Relaxed structures from a DFT study of interstitial C at the coincidence interface of NiAl(110) with Ta-terminated WC-type TaN(0001)

They can include metastable forms and reference structures, such as a clean host or a free molecule. Learned potentials proposed many of the starting structures, and made any amorphous part.

A slab (Al78CN60Ni78Ta80), relaxed in r2SCAN with the first 66 atoms held:
297
Lattice="-8.5906 8.0993 0 -5.7271 -12.149 0 0 0 34.22" pbc="T T F"
N -5.776 -12.077 13.678
N -7.926 -10.06 13.691
N -5.057 -9.253 13.666
N -7.192 -7.238 13.715
N -4.347 -6.405 13.658
N -9.377 -5.212 13.719
N -6.496 -4.389 13.7
N -3.619 -3.574 13.664
N -11.529 -3.186 13.681
N -8.662 -2.391 13.712
N -5.774 -1.571 13.706
N -2.891 -0.736 13.701
N -10.801 -0.348 13.687
N -7.946 0.446 13.712
N -5.075 1.257 13.721
N -10.095 2.502 13.665
N -7.24 3.281 13.685
N -4.354 4.089 13.689
N -9.35 5.323 13.689
N -6.504 6.116 13.692
Ta -6.258 -10.439 15.127
Ta -10.57 -6.49 15.116
Ta -4.807 -4.744 15.087
Ta -12.706 -4.4 15.136
Ta -1.972 -3.976 15.134
Ta -4.045 -1.955 15.143
Ta -12.017 -1.556 15.139
Ta -1.183 -1.141 15.142
Ta -11.3 1.288 15.13
Ta -8.502 2.066 15.136
Ta -8.389 -8.433 15.154
Ta -5.473 -7.631 15.151
Ta -7.681 -5.612 15.211
Ta -9.924 -3.611 15.167
Ta -6.971 -2.798 15.161
Ta -9.159 -0.771 15.153
Ta -6.274 0.002 15.209
Ta -3.388 0.92 15.209
Ta -5.632 2.887 15.154
Ta -7.689 4.861 15.161
Ni -6.776 -7.657 17.292
Ni -6.16 -3.87 17.343
Ni -3.618 -3.742 17.341
Ni -8.66 -3.427 17.311
Ni -9.226 4.608 17.335
Al -5 -9.488 17.447
Ni -9.249 -7.402 17.401
Al -4.876 -5.99 17.439
Ni -12.14 -3.371 17.392
Ni -11.786 0.283 17.415
Ni -0.622 0.339 17.368
Ni -8.971 0.642 17.386
Ni -6.026 4.74 17.429
Al -7.783 -9.829 17.483
Al -10.506 -5.218 17.467
Al -10.401 -1.681 17.462
Al -2.237 -1.731 17.526
Al -7.613 -1.33 17.498
Al -10.517 2.52 17.458
Al -7.501 2.811 17.491
Al -7.726 6.531 17.461
Al -5.051 -1.598 17.575
Ni -3.52 0.257 17.595
Ni -6.215 0.777 17.558
Al -4.656 2.576 17.6
Al -7.745 -5.571 17.841
C -5.055 -9.27 5.277
Ta -6.253 -10.476 6.439
Ta -5.541 -7.641 6.439
Ta -11.99 -1.566 6.438
Ta -8.403 -8.452 6.521
Ta -10.551 -6.422 6.51
Ta -7.705 -5.599 6.513
Ta -4.819 -4.781 6.507
Ta -12.7 -4.4 6.517
Ta -1.97 -4.005 6.502
Ta -9.819 -3.604 6.512
Ta -6.97 -2.777 6.512
Ta -4.113 -1.969 6.508
Ta -1.251 -1.186 6.506
Ta -9.095 -0.748 6.51
Ta -6.256 0.054 6.511
Ta -3.419 0.857 6.513
Ta -11.271 1.265 6.515
Ta -8.412 2.074 6.504
Ta -5.534 2.891 6.509
Ta -7.687 4.916 6.503
N -5.068 -9.258 7.98
N -10.074 -8.046 7.972
N -7.232 -7.228 7.98
N -4.34 -6.412 7.972
N -12.223 -6.017 7.967
N -9.358 -5.208 7.982
N -6.5 -4.393 7.979
N -3.635 -3.589 7.975
N -11.5 -3.2 7.976
N -8.638 -2.376 7.98
N -5.782 -1.562 7.982
N -2.923 -0.759 7.977
N -10.777 -0.342 7.974
N -0.052 0.038 7.973
N -7.926 0.458 7.979
N -5.067 1.268 7.981
N -2.222 2.081 7.979
N -10.078 2.48 7.966
N -7.212 3.293 7.972
N -9.362 5.317 7.971
Ta -6.263 -10.473 9.366
Ta -8.409 -8.447 9.385
Ta -5.547 -7.634 9.366
Ta -10.556 -6.424 9.384
Ta -7.694 -5.612 9.39
Ta -4.831 -4.8 9.377
Ta -12.704 -4.397 9.378
Ta -1.965 -3.992 9.375
Ta -9.841 -3.588 9.387
Ta -6.977 -2.776 9.39
Ta -4.114 -1.965 9.385
Ta -11.986 -1.564 9.365
Ta -1.25 -1.157 9.379
Ta -9.124 -0.754 9.385
Ta -6.261 0.058 9.392
Ta -3.398 0.868 9.388
Ta -11.273 1.271 9.374
Ta -8.408 2.08 9.38
Ta -5.546 2.89 9.386
Ta -7.692 4.915 9.378
N -5.783 -12.089 10.82
N -7.931 -10.068 10.829
N -5.068 -9.255 10.813
N -7.215 -7.229 10.834
N -4.353 -6.422 10.816
N -9.361 -5.212 10.837
N -6.505 -4.398 10.835
N -3.633 -3.581 10.821
N -11.51 -3.183 10.825
N -8.647 -2.376 10.837
N -5.783 -1.562 10.839
N -2.918 -0.749 10.834
N -10.794 -0.351 10.823
N -7.929 0.458 10.835
N -5.068 1.268 10.841
N -10.078 2.486 10.819
N -7.216 3.291 10.828
N -4.353 4.099 10.832
N -9.359 5.323 10.822
N -6.499 6.127 10.825
Ta -4.83 -4.796 12.25
Ta -6.259 -10.466 12.255
Ta -8.407 -8.447 12.273
Ta -5.544 -7.63 12.257
Ta -10.557 -6.429 12.268
Ta -7.693 -5.614 12.293
Ta -12.704 -4.4 12.26
Ta -1.963 -3.984 12.254
Ta -9.843 -3.593 12.277
Ta -6.981 -2.778 12.28
Ta -4.109 -1.957 12.272
Ta -11.989 -1.561 12.256
Ta -1.245 -1.15 12.266
Ta -9.127 -0.759 12.274
Ta -6.261 0.052 12.29
Ta -3.396 0.87 12.286
Ta -11.274 1.276 12.254
Ta -8.413 2.075 12.267
Ta -5.548 2.88 12.277
Ta -7.694 4.914 12.266
Ni -3.435 -5.667 19.428
Al -13.469 -3.555 19.447
Ni -11.995 -1.535 19.423
Ni -6.353 -9.671 19.491
Al -4.87 -7.679 19.483
Al -10.543 -7.562 19.539
Ni -11.954 -5.509 19.453
Al -4.856 -3.608 19.5
Al -2.027 -3.602 19.461
Al -10.519 -3.488 19.489
Ni -9.03 -1.496 19.508
Al -2.007 0.431 19.516
Al -10.501 0.485 19.459
Al -7.67 0.566 19.531
Ni -9.09 2.556 19.455
Al -7.677 4.614 19.463
Ni -9.186 6.553 19.459
Al -7.746 -7.629 19.558
Ni -6.205 -5.625 19.613
Al -7.641 -3.53 19.555
Ni -3.508 -1.566 19.589
Ni -6.282 -1.493 19.619
Al -4.858 0.512 19.599
Ni -3.382 2.492 19.603
Ni -6.215 2.584 19.571
Ni -9.197 -5.55 19.653
Al -4.841 -9.624 21.499
Ni -6.259 -7.585 21.542
Ni -12.02 -3.529 21.476
Ni -3.41 -3.521 21.522
Al -10.561 -1.53 21.504
Al -1.972 -1.529 21.541
Ni -11.974 0.478 21.48
Ni -9.135 0.502 21.534
Ni -0.545 0.495 21.518
Al -10.567 2.526 21.492
Al -7.719 2.541 21.541
Ni -6.281 4.536 21.529
Ni -9.144 4.554 21.468
Al -7.709 6.579 21.497
Al -7.689 -9.62 21.578
Ni -9.144 -7.575 21.589
Al -10.613 -5.56 21.582
Al -7.691 -5.572 21.584
Al -4.791 -5.585 21.561
Ni -9.134 -3.564 21.55
Ni -6.246 -3.565 21.577
Al -7.709 -1.525 21.588
Al -4.854 -1.516 21.609
Ni -6.285 0.525 21.601
Ni -3.401 0.495 21.592
Al -4.829 2.533 21.595
Al -4.814 -7.585 23.546
Al -10.589 -3.551 23.548
Al -13.424 -3.541 23.539
Al -1.962 -3.537 23.541
Al -10.575 0.503 23.543
Al -7.725 4.552 23.542
Ni -6.241 -9.605 23.571
Al -7.686 -7.587 23.578
Ni -12.03 -5.581 23.578
Ni -9.147 -5.574 23.598
Ni -6.246 -5.555 23.597
Ni -3.381 -5.553 23.571
Al -7.709 -3.547 23.578
Al -4.816 -3.535 23.581
Ni -11.998 -1.519 23.555
Ni -9.162 -1.532 23.579
Ni -6.277 -1.525 23.611
Ni -3.383 -1.499 23.598
Al -7.726 0.497 23.581
Al -4.838 0.512 23.598
Al -1.954 0.52 23.573
Ni -9.154 2.521 23.566
Ni -6.298 2.52 23.591
Ni -3.398 2.546 23.599
Al -4.861 4.552 23.58
Ni -9.124 6.593 23.568
Ni -6.252 -11.631 25.575
Al -7.686 -9.604 25.599
Al -4.829 -9.609 25.591
Ni -9.137 -7.587 25.574
Ni -6.244 -7.578 25.568
Al -10.586 -5.574 25.598
Al -7.7 -5.564 25.605
Al -4.817 -5.555 25.6
Ni -9.157 -3.552 25.567
Ni -12.009 -3.542 25.567
Ni -6.264 -3.539 25.578
Ni -3.382 -3.525 25.575
Al -10.578 -1.523 25.594
Al -7.719 -1.525 25.605
Al -4.832 -1.51 25.613
Al -1.957 -1.507 25.604
Ni -11.989 0.509 25.57
Ni -9.157 0.502 25.578
Ni -6.288 0.506 25.584
Ni -3.388 0.515 25.581
Al -10.565 2.537 25.597
Al -7.723 2.527 25.601
Al -4.845 2.532 25.606
Ni -6.298 4.545 25.573
Ni -9.137 4.559 25.566
Al -7.709 6.58 25.599
Ni -6.257 -9.608 27.511
Ni -12.009 -5.569 27.517
Ni -9.146 -5.568 27.506
Ni -6.257 -5.557 27.507
Ni -3.397 -5.559 27.519
Ni -11.999 -1.514 27.513
Ni -9.148 -1.519 27.513
Ni -6.279 -1.516 27.514
Ni -3.392 -1.507 27.517
Ni -9.144 2.531 27.52
Ni -6.285 2.531 27.512
Ni -3.399 2.539 27.507
Ni -9.127 6.591 27.522
Al -7.694 -7.584 27.684
Al -4.832 -7.583 27.696
Al -13.424 -3.537 27.7
Al -10.574 -3.545 27.694
Al -7.71 -3.543 27.687
Al -4.831 -3.532 27.69
Al -1.968 -3.534 27.7
Al -10.573 0.508 27.701
Al -7.712 0.504 27.698
Al -4.838 0.512 27.69
Al -1.966 0.52 27.697
Al -7.711 4.556 27.698
Al -4.846 4.554 27.686

A slab (Al78CN60Ni78Ta80), relaxed in r2SCAN with the first 66 atoms held:
297
Lattice="-8.5906 8.0993 0 -5.7271 -12.149 0 0 0 34.22" pbc="T T F"
N -5.776 -12.077 13.678
N -7.926 -10.06 13.691
N -5.057 -9.253 13.666
N -7.192 -7.238 13.715
N -4.347 -6.405 13.658
N -9.377 -5.212 13.719
N -6.496 -4.389 13.7
N -3.619 -3.574 13.664
N -11.529 -3.186 13.681
N -8.662 -2.391 13.712
N -5.774 -1.571 13.706
N -2.891 -0.736 13.701
N -10.801 -0.348 13.687
N -7.946 0.446 13.712
N -5.075 1.257 13.721
N -10.095 2.502 13.665
N -7.24 3.281 13.685
N -4.354 4.089 13.689
N -9.35 5.323 13.689
N -6.504 6.116 13.692
Ta -6.258 -10.439 15.127
Ta -10.57 -6.49 15.116
Ta -4.807 -4.744 15.087
Ta -12.706 -4.4 15.136
Ta -1.972 -3.976 15.134
Ta -4.045 -1.955 15.143
Ta -12.017 -1.556 15.139
Ta -1.183 -1.141 15.142
Ta -11.3 1.288 15.13
Ta -8.502 2.066 15.136
Ta -8.389 -8.433 15.154
Ta -5.473 -7.631 15.151
Ta -7.681 -5.612 15.211
Ta -9.924 -3.611 15.167
Ta -6.971 -2.798 15.161
Ta -9.159 -0.771 15.153
Ta -6.274 0.002 15.209
Ta -3.388 0.92 15.209
Ta -5.632 2.887 15.154
Ta -7.689 4.861 15.161
Ni -6.776 -7.657 17.292
Ni -6.16 -3.87 17.343
Ni -3.618 -3.742 17.341
Ni -8.66 -3.427 17.311
Ni -9.226 4.608 17.335
Al -5 -9.488 17.447
Ni -9.249 -7.402 17.401
Al -4.876 -5.99 17.439
Ni -12.14 -3.371 17.392
Ni -11.786 0.283 17.415
Ni -0.622 0.339 17.368
Ni -8.971 0.642 17.386
Ni -6.026 4.74 17.429
Al -7.783 -9.829 17.483
Al -10.506 -5.218 17.467
Al -10.401 -1.681 17.462
Al -2.237 -1.731 17.526
Al -7.613 -1.33 17.498
Al -10.517 2.52 17.458
Al -7.501 2.811 17.491
Al -7.726 6.531 17.461
Al -5.051 -1.598 17.575
Ni -3.52 0.257 17.595
Ni -6.215 0.777 17.558
Al -4.656 2.576 17.6
Al -7.745 -5.571 17.841
C -3.174 -5.195 5.394
Ta -6.27 -10.48 6.51
Ta -8.415 -8.458 6.516
Ta -5.596 -7.698 6.506
Ta -10.551 -6.425 6.504
Ta -7.696 -5.62 6.51
Ta -4.875 -4.798 6.461
Ta -12.706 -4.407 6.5
Ta -1.921 -3.964 6.458
Ta -9.834 -3.59 6.507
Ta -6.972 -2.774 6.509
Ta -4.128 -1.898 6.512
Ta -11.99 -1.581 6.504
Ta -1.251 -1.15 6.507
Ta -9.115 -0.759 6.505
Ta -6.244 0.065 6.527
Ta -3.399 0.875 6.52
Ta -11.25 1.218 6.456
Ta -8.329 2.061 6.508
Ta -5.529 2.89 6.518
Ta -7.682 4.914 6.506
N -4.36 -6.431 7.941
N -3.638 -3.579 7.944
N -10.065 2.482 7.941
N -5.075 -9.269 7.973
N -10.077 -8.044 7.982
N -7.224 -7.242 7.977
N -12.222 -6.02 7.973
N -9.362 -5.211 7.977
N -6.533 -4.392 7.975
N -11.509 -3.188 7.972
N -8.644 -2.375 7.974
N -5.783 -1.555 7.981
N -2.921 -0.744 7.98
N -10.783 -0.38 7.965
N -0.056 0.053 7.972
N -7.917 0.457 7.979
N -5.061 1.275 7.994
N -2.208 2.078 7.985
N -7.2 3.293 7.978
N -9.337 5.342 7.968
Ta -6.263 -10.473 9.383
Ta -8.412 -8.447 9.392
Ta -5.546 -7.635 9.375
Ta -10.557 -6.422 9.384
Ta -7.697 -5.613 9.39
Ta -4.831 -4.801 9.359
Ta -12.702 -4.397 9.378
Ta -1.966 -3.991 9.358
Ta -9.842 -3.59 9.384
Ta -6.98 -2.776 9.389
Ta -4.113 -1.968 9.381
Ta -11.99 -1.565 9.378
Ta -1.25 -1.155 9.382
Ta -9.124 -0.755 9.384
Ta -6.26 0.058 9.401
Ta -3.398 0.87 9.398
Ta -11.273 1.272 9.357
Ta -8.41 2.082 9.379
Ta -5.544 2.892 9.395
Ta -7.69 4.916 9.381
N -5.782 -12.092 10.822
N -7.932 -10.067 10.835
N -5.067 -9.255 10.82
N -7.216 -7.228 10.835
N -4.349 -6.418 10.803
N -9.36 -5.211 10.835
N -6.504 -4.399 10.827
N -3.634 -3.585 10.807
N -11.51 -3.185 10.824
N -8.647 -2.375 10.831
N -5.783 -1.564 10.838
N -2.918 -0.75 10.834
N -10.794 -0.348 10.817
N -7.931 0.458 10.834
N -5.067 1.268 10.846
N -10.082 2.487 10.806
N -7.217 3.291 10.83
N -4.353 4.101 10.836
N -9.362 5.323 10.818
N -6.499 6.128 10.825
Ta -4.829 -4.795 12.244
Ta -1.964 -3.985 12.247
Ta -11.273 1.277 12.249
Ta -6.259 -10.466 12.262
Ta -8.408 -8.446 12.277
Ta -5.544 -7.628 12.26
Ta -10.557 -6.429 12.269
Ta -7.692 -5.613 12.293
Ta -12.704 -4.401 12.262
Ta -9.842 -3.593 12.277
Ta -6.98 -2.779 12.28
Ta -4.109 -1.958 12.27
Ta -11.988 -1.56 12.26
Ta -1.246 -1.151 12.268
Ta -9.127 -0.759 12.274
Ta -6.261 0.051 12.293
Ta -3.397 0.869 12.29
Ta -8.414 2.075 12.266
Ta -5.549 2.881 12.281
Ta -7.695 4.913 12.267
Ni -3.434 -5.669 19.428
Al -13.469 -3.557 19.447
Ni -11.995 -1.537 19.423
Ni -6.353 -9.674 19.491
Al -4.87 -7.681 19.483
Al -10.543 -7.565 19.539
Ni -11.954 -5.512 19.453
Al -4.856 -3.611 19.5
Al -2.026 -3.604 19.461
Al -10.519 -3.49 19.488
Ni -9.029 -1.499 19.508
Al -2.007 0.428 19.516
Al -10.501 0.482 19.459
Al -7.67 0.564 19.531
Ni -9.089 2.553 19.455
Al -7.677 4.612 19.463
Ni -9.185 6.551 19.459
Al -7.747 -7.632 19.558
Ni -6.205 -5.628 19.613
Al -7.642 -3.533 19.555
Ni -3.508 -1.568 19.588
Ni -6.282 -1.497 19.619
Al -4.859 0.508 19.599
Ni -3.383 2.488 19.603
Ni -6.215 2.581 19.571
Ni -9.198 -5.553 19.653
Al -4.841 -9.629 21.499
Ni -6.26 -7.59 21.541
Ni -12.019 -3.534 21.476
Ni -3.41 -3.526 21.521
Al -10.561 -1.535 21.503
Al -1.972 -1.535 21.54
Ni -11.973 0.473 21.48
Ni -9.135 0.497 21.534
Ni -0.544 0.49 21.518
Al -10.567 2.521 21.492
Al -7.719 2.536 21.541
Ni -9.143 4.549 21.468
Ni -6.281 4.531 21.53
Al -7.709 6.574 21.497
Al -7.69 -9.625 21.577
Ni -9.144 -7.58 21.588
Al -10.614 -5.565 21.582
Al -7.691 -5.577 21.583
Al -4.792 -5.59 21.561
Ni -9.135 -3.57 21.55
Ni -6.247 -3.57 21.577
Al -7.709 -1.53 21.588
Al -4.855 -1.522 21.609
Ni -6.286 0.52 21.602
Ni -3.402 0.489 21.592
Al -4.83 2.528 21.596
Al -4.815 -7.593 23.545
Al -10.59 -3.559 23.548
Al -13.424 -3.55 23.539
Al -1.963 -3.545 23.54
Al -10.576 0.495 23.543
Al -7.725 4.544 23.542
Ni -6.242 -9.613 23.571
Al -7.686 -7.595 23.578
Ni -12.031 -5.59 23.578
Ni -9.147 -5.582 23.598
Ni -6.247 -5.564 23.597
Ni -3.381 -5.562 23.571
Al -7.709 -3.555 23.578
Al -4.816 -3.544 23.58
Ni -11.999 -1.527 23.554
Ni -9.162 -1.54 23.578
Ni -6.277 -1.533 23.611
Ni -3.383 -1.507 23.598
Al -7.726 0.489 23.582
Al -4.839 0.504 23.598
Al -1.954 0.512 23.573
Ni -9.154 2.513 23.566
Ni -6.298 2.512 23.591
Ni -3.398 2.537 23.599
Al -4.861 4.544 23.58
Ni -9.124 6.585 23.567
Ni -6.252 -11.642 25.575
Al -7.686 -9.614 25.599
Al -4.829 -9.619 25.591
Ni -9.136 -7.598 25.573
Ni -6.244 -7.588 25.568
Al -10.587 -5.585 25.598
Al -7.7 -5.574 25.605
Al -4.817 -5.566 25.599
Ni -12.01 -3.553 25.567
Ni -9.157 -3.562 25.567
Ni -6.264 -3.549 25.577
Ni -3.383 -3.535 25.574
Al -10.578 -1.534 25.593
Al -7.719 -1.535 25.605
Al -4.833 -1.52 25.613
Al -1.958 -1.518 25.604
Ni -11.99 0.499 25.569
Ni -9.158 0.492 25.578
Ni -6.288 0.496 25.584
Ni -3.389 0.504 25.581
Al -10.565 2.527 25.597
Al -7.723 2.517 25.601
Al -4.845 2.521 25.606
Ni -9.138 4.548 25.566
Ni -6.298 4.535 25.572
Al -7.709 6.57 25.599
Ni -6.257 -9.619 27.511
Ni -12.009 -5.581 27.516
Ni -9.146 -5.58 27.505
Ni -6.257 -5.569 27.506
Ni -3.397 -5.57 27.519
Ni -12 -1.526 27.513
Ni -9.149 -1.531 27.512
Ni -6.279 -1.527 27.513
Ni -3.393 -1.519 27.517
Ni -9.144 2.519 27.52
Ni -6.285 2.519 27.511
Ni -3.399 2.528 27.506
Ni -9.127 6.579 27.522
Al -7.694 -7.596 27.684
Al -4.833 -7.594 27.696
Al -10.574 -3.557 27.693
Al -7.71 -3.554 27.686
Al -13.425 -3.548 27.699
Al -4.832 -3.543 27.69
Al -1.968 -3.546 27.699
Al -10.573 0.496 27.7
Al -7.713 0.493 27.697
Al -4.839 0.501 27.69
Al -1.966 0.509 27.696
Al -7.712 4.544 27.697
Al -4.846 4.543 27.685

A slab (Al78CN60Ni78Ta80), relaxed in r2SCAN with the first 66 atoms held:
297
Lattice="-8.5906 8.0993 0 -5.7271 -12.149 0 0 0 34.22" pbc="T T F"
N -5.776 -12.077 13.678
N -7.926 -10.06 13.691
N -5.057 -9.253 13.666
N -7.192 -7.238 13.715
N -4.347 -6.405 13.658
N -9.377 -5.212 13.719
N -6.496 -4.389 13.7
N -3.619 -3.574 13.664
N -11.529 -3.186 13.681
N -8.662 -2.391 13.712
N -5.774 -1.571 13.706
N -2.891 -0.736 13.701
N -10.801 -0.348 13.687
N -7.946 0.446 13.712
N -5.075 1.257 13.721
N -10.095 2.502 13.665
N -7.24 3.281 13.685
N -4.354 4.089 13.689
N -9.35 5.323 13.689
N -6.504 6.116 13.692
Ta -6.258 -10.439 15.127
Ta -10.57 -6.49 15.116
Ta -4.807 -4.744 15.087
Ta -12.706 -4.4 15.136
Ta -1.972 -3.976 15.134
Ta -4.045 -1.955 15.143
Ta -12.017 -1.556 15.139
Ta -1.183 -1.141 15.142
Ta -11.3 1.288 15.13
Ta -8.502 2.066 15.136
Ta -8.389 -8.433 15.154
Ta -5.473 -7.631 15.151
Ta -7.681 -5.612 15.211
Ta -9.924 -3.611 15.167
Ta -6.971 -2.798 15.161
Ta -9.159 -0.771 15.153
Ta -6.274 0.002 15.209
Ta -3.388 0.92 15.209
Ta -5.632 2.887 15.154
Ta -7.689 4.861 15.161
Ni -6.776 -7.657 17.292
Ni -6.16 -3.87 17.343
Ni -3.618 -3.742 17.341
Ni -8.66 -3.427 17.311
Ni -9.226 4.608 17.335
Al -5 -9.488 17.447
Ni -9.249 -7.402 17.401
Al -4.876 -5.99 17.439
Ni -12.14 -3.371 17.392
Ni -11.786 0.283 17.415
Ni -0.622 0.339 17.368
Ni -8.971 0.642 17.386
Ni -6.026 4.74 17.429
Al -7.783 -9.829 17.483
Al -10.506 -5.218 17.467
Al -10.401 -1.681 17.462
Al -2.237 -1.731 17.526
Al -7.613 -1.33 17.498
Al -10.517 2.52 17.458
Al -7.501 2.811 17.491
Al -7.726 6.531 17.461
Al -5.051 -1.598 17.575
Ni -3.52 0.257 17.595
Ni -6.215 0.777 17.558
Al -4.656 2.576 17.6
Al -7.745 -5.571 17.841
Ta -6.258 -10.475 6.503
Ta -8.406 -8.45 6.508
Ta -5.543 -7.64 6.502
Ta -10.552 -6.427 6.507
Ta -7.691 -5.615 6.508
Ta -4.827 -4.804 6.501
Ta -12.7 -4.402 6.503
Ta -1.962 -3.995 6.5
Ta -9.836 -3.592 6.507
Ta -6.974 -2.78 6.509
Ta -4.111 -1.969 6.505
Ta -11.984 -1.567 6.502
Ta -1.247 -1.16 6.503
Ta -9.12 -0.757 6.507
Ta -6.257 0.053 6.511
Ta -3.395 0.864 6.509
Ta -11.268 1.269 6.499
Ta -8.404 2.077 6.504
Ta -5.541 2.887 6.509
Ta -7.688 4.912 6.503
N -5.781 -12.094 7.971
N -7.931 -10.069 7.976
N -5.066 -9.259 7.97
N -7.215 -7.234 7.976
N -4.35 -6.424 7.968
N -12.223 -6.021 7.973
N -9.361 -5.211 7.978
N -6.5 -4.399 7.976
N -3.634 -3.588 7.97
N -11.507 -3.186 7.972
N -8.645 -2.376 7.977
N -5.783 -1.565 7.979
N -2.918 -0.753 7.975
N -10.791 -0.351 7.97
N -7.928 0.458 7.977
N -5.066 1.268 7.98
N -10.075 2.484 7.969
N -7.212 3.293 7.975
N -4.35 4.103 7.977
N -9.36 5.32 7.97
Ta -6.262 -10.47 9.376
Ta -8.41 -8.447 9.384
Ta -5.546 -7.635 9.376
Ta -10.557 -6.425 9.383
Ta -7.695 -5.612 9.387
Ta -4.831 -4.8 9.374
Ta -12.704 -4.398 9.377
Ta -1.965 -3.99 9.372
Ta -9.841 -3.589 9.384
Ta -6.978 -2.778 9.386
Ta -4.114 -1.965 9.381
Ta -11.988 -1.563 9.375
Ta -1.249 -1.156 9.378
Ta -9.125 -0.754 9.383
Ta -6.262 0.056 9.389
Ta -3.398 0.868 9.387
Ta -11.272 1.273 9.372
Ta -8.409 2.08 9.379
Ta -5.546 2.889 9.385
Ta -7.693 4.916 9.378
N -5.781 -12.09 10.82
N -7.933 -10.067 10.829
N -5.067 -9.255 10.819
N -7.217 -7.228 10.833
N -4.351 -6.42 10.815
N -9.36 -5.211 10.836
N -6.505 -4.399 10.831
N -3.634 -3.581 10.818
N -11.509 -3.185 10.825
N -8.648 -2.376 10.834
N -5.784 -1.563 10.836
N -2.918 -0.748 10.831
N -10.793 -0.349 10.822
N -7.93 0.457 10.833
N -5.067 1.267 10.839
N -10.078 2.487 10.818
N -7.216 3.291 10.829
N -4.353 4.099 10.831
N -9.36 5.324 10.822
N -6.499 6.127 10.825
Ta -4.83 -4.795 12.249
Ta -6.259 -10.466 12.259
Ta -8.408 -8.447 12.274
Ta -5.544 -7.629 12.261
Ta -10.557 -6.43 12.267
Ta -7.693 -5.613 12.292
Ta -12.704 -4.401 12.261
Ta -1.963 -3.984 12.253
Ta -9.843 -3.593 12.277
Ta -6.981 -2.778 12.279
Ta -4.11 -1.957 12.27
Ta -11.988 -1.561 12.26
Ta -1.246 -1.15 12.267
Ta -9.127 -0.759 12.274
Ta -6.261 0.051 12.289
Ta -3.396 0.869 12.286
Ta -11.273 1.277 12.254
Ta -8.413 2.075 12.266
Ta -5.548 2.88 12.277
Ta -7.694 4.914 12.266
Ni -3.443 -5.669 19.43
Al -13.465 -3.559 19.446
Ni -11.995 -1.538 19.422
Ni -6.355 -9.678 19.491
Al -4.875 -7.681 19.486
Al -10.535 -7.564 19.54
Ni -11.944 -5.514 19.456
Al -4.864 -3.613 19.501
Al -2.032 -3.607 19.453
Al -10.513 -3.491 19.493
Ni -9.027 -1.497 19.509
Al -2.008 0.426 19.513
Al -10.503 0.483 19.458
Al -7.668 0.564 19.529
Ni -9.086 2.554 19.453
Al -7.671 4.613 19.456
Ni -9.188 6.548 19.458
Al -7.745 -7.632 19.563
Ni -6.215 -5.629 19.623
Al -7.644 -3.535 19.561
Ni -3.512 -1.571 19.587
Ni -6.282 -1.499 19.619
Al -4.859 0.507 19.598
Ni -3.382 2.487 19.602
Ni -6.21 2.582 19.571
Ni -9.187 -5.553 19.663
Ni -9.143 4.547 21.445
Al -4.84 -9.632 21.494
Ni -12.012 -3.537 21.478
Ni -3.416 -3.539 21.51
Al -10.56 -1.536 21.499
Al -1.978 -1.539 21.532
Ni -11.979 0.472 21.482
Ni -9.13 0.493 21.532
Ni -0.548 0.49 21.516
Al -10.565 2.516 21.479
Al -7.712 2.536 21.533
Ni -6.273 4.539 21.519
Al -7.71 6.575 21.485
Al -7.694 -9.627 21.576
Ni -9.136 -7.582 21.602
Ni -6.267 -7.596 21.557
Al -10.598 -5.565 21.593
Al -7.691 -5.579 21.609
Al -4.805 -5.595 21.572
Ni -9.126 -3.567 21.567
Ni -6.254 -3.572 21.59
Al -7.704 -1.533 21.588
Al -4.853 -1.528 21.608
Ni -6.282 0.517 21.602
Ni -3.404 0.487 21.593
Al -4.83 2.529 21.594
Ni -3.364 -5.565 23.547
Al -13.426 -3.551 23.531
Al -1.96 -3.546 23.52
Ni -11.998 -1.53 23.543
Al -10.572 0.49 23.535
Ni -9.147 2.509 23.546
Al -7.727 4.539 23.521
Ni -9.129 6.583 23.547
Ni -6.25 -9.626 23.553
Al -7.688 -7.596 23.615
Al -4.82 -7.595 23.554
Ni -12.046 -5.593 23.555
Ni -9.131 -5.585 23.644
Ni -6.26 -5.568 23.643
Al -10.582 -3.563 23.558
Al -7.705 -3.56 23.615
Al -4.82 -3.547 23.585
Ni -9.153 -1.533 23.562
Ni -6.273 -1.524 23.605
Ni -3.384 -1.508 23.594
Al -7.722 0.487 23.579
Al -4.838 0.501 23.603
Al -1.957 0.508 23.571
Ni -6.296 2.507 23.586
Ni -3.401 2.522 23.592
Al -4.856 4.541 23.585
Ni -9.137 4.544 25.542
Ni -6.252 -11.616 25.575
Al -7.69 -9.593 25.594
Al -4.832 -9.611 25.575
Ni -9.154 -7.587 25.617
Ni -6.235 -7.57 25.613
Al -10.642 -5.591 25.565
Al -4.76 -5.568 25.566
Ni -9.165 -3.588 25.612
Ni -6.244 -3.569 25.62
Ni -12.024 -3.544 25.558
Ni -3.36 -3.528 25.553
Al -7.713 -1.565 25.601
Al -10.574 -1.55 25.578
Al -4.816 -1.52 25.615
Al -1.945 -1.507 25.588
Ni -11.974 0.482 25.56
Ni -9.155 0.458 25.578
Ni -6.294 0.47 25.595
Ni -3.381 0.521 25.592
Al -10.548 2.516 25.572
Al -7.734 2.498 25.585
Al -4.86 2.513 25.608
Ni -6.319 4.519 25.551
Al -7.725 6.573 25.573
Al -7.699 -5.579 25.708
Ni -6.258 -9.589 27.506
Ni -12.064 -5.587 27.511
Ni -3.341 -5.573 27.513
Ni -9.146 -1.571 27.507
Ni -6.271 -1.554 27.511
Ni -11.999 -1.531 27.499
Ni -3.337 -1.492 27.512
Ni -9.16 2.501 27.511
Ni -6.339 2.482 27.506
Ni -3.405 2.544 27.504
Ni -9.109 6.588 27.512
Ni -9.46 -5.598 27.617
Ni -5.943 -5.561 27.617
Al -7.701 -7.606 27.731
Al -4.747 -7.637 27.709
Al -7.702 -3.554 27.732
Al -13.45 -3.53 27.704
Al -10.658 -3.523 27.706
Al -4.727 -3.486 27.699
Al -1.94 -3.539 27.692
Al -10.546 0.469 27.705
Al -7.72 0.459 27.702
Al -4.837 0.496 27.686
Al -1.957 0.532 27.701
Al -7.738 4.528 27.69
Al -4.949 4.476 27.693
C -7.702 -5.581 28.026
